Relaxed surfaces of YZr4N5 (I4/m)

Miller indices refer to the conventional cell with roughly a = 7.3 Å, c = 4.6 Å. A slab's termination, or an adsorbate's site, needn't be the most stable one. Unless it was free, the lattice is the bulk crystal's, which may come from another functional.

A (001) slab (25 N, 5 Y and 20 Zr atoms), relaxed in r2SCAN:
50
Lattice="7.3275 0 0 0 7.3275 0 0 0 24.5923" pbc="T T F"
Y 0 0 7.559
N 5.056 0.738 7.649
N 0.738 2.272 7.649
N 3.664 3.664 7.592
N 6.589 5.056 7.649
N 2.272 6.589 7.649
Zr 2.954 1.467 7.801
Zr 5.861 2.954 7.801
Zr 1.467 4.374 7.801
Zr 4.374 5.861 7.801
N 0 0 9.898
Zr 5.149 0.732 9.976
N 2.93 1.416 9.978
Zr 0.732 2.179 9.976
N 5.911 2.93 9.978
Y 3.664 3.664 10
N 1.416 4.398 9.978
Zr 6.596 5.149 9.976
N 4.398 5.911 9.978
Zr 2.179 6.596 9.976
Y 0 0 12.296
N 5.073 0.741 12.296
Zr 2.907 1.449 12.296
N 0.741 2.255 12.296
Zr 5.879 2.907 12.296
N 3.664 3.664 12.296
Zr 1.449 4.421 12.296
N 6.586 5.073 12.296
Zr 4.421 5.879 12.296
N 2.255 6.586 12.296
Zr 5.149 0.732 14.617
N 2.93 1.416 14.615
Zr 0.732 2.179 14.617
N 5.911 2.93 14.615
Y 3.664 3.664 14.593
N 1.416 4.398 14.615
Zr 6.596 5.149 14.617
N 4.398 5.911 14.615
Zr 2.179 6.596 14.617
N 0 0 14.694
Zr 2.954 1.467 16.791
Zr 5.861 2.954 16.791
Zr 1.467 4.374 16.791
Zr 4.374 5.861 16.791
N 5.056 0.738 16.943
N 0.738 2.272 16.943
N 6.589 5.056 16.943
N 2.272 6.589 16.943
Y 0 0 17.034
N 3.664 3.664 17

A (310) slab (25 N, 5 Y and 20 Zr atoms), relaxed in r2SCAN:
50
Lattice="4.6462 0 0 2.3231 11.5858 0 0 0 24.6715" pbc="T T F"
Y 2.323 4.638 7.584
N 4.646 0.004 7.663
N 2.323 2.237 7.671
N 4.646 4.624 7.714
N 2.323 7.03 7.684
N 4.646 9.26 7.679
Zr 4.646 2.254 7.84
Zr 4.646 7.033 7.825
Zr 4.646 11.55 7.846
Zr 2.323 9.285 7.862
N 2.323 0.007 10.021
Zr 2.323 2.351 10.004
N 4.646 2.365 10.005
N 2.323 4.625 9.974
Zr 4.646 4.653 9.973
Zr 2.323 6.911 10.015
N 4.646 6.958 9.969
N 2.323 9.218 10.027
Zr 4.646 9.264 10.034
Y 0 -0.001 10.075
N 2.323 2.341 12.272
Zr 4.646 2.334 12.294
Zr 2.323 4.641 12.346
N 4.646 4.585 12.294
N 2.323 6.952 12.336
Y 4.646 6.952 12.336
Zr 2.323 9.262 12.325
N 4.646 9.318 12.378
N 2.323 11.562 12.4
Zr 4.646 11.569 12.377
Y 2.323 2.318 14.596
Zr 4.646 4.639 14.637
N 2.323 4.685 14.644
N 4.646 2.311 14.651
N 4.646 6.945 14.703
Zr 2.323 6.992 14.656
N 2.323 9.278 14.698
Zr 4.646 9.25 14.698
N 4.646 11.538 14.667
Zr 2.323 11.552 14.668
Zr 2.323 0.063 16.831
Zr 4.646 2.353 16.825
Zr 2.323 4.618 16.809
Zr 4.646 6.87 16.847
N 4.646 0.08 17
N 2.323 2.313 17.008
N 4.646 4.643 16.993
N 2.323 6.873 16.988
N 4.646 9.279 16.958
Y 2.323 9.265 17.088
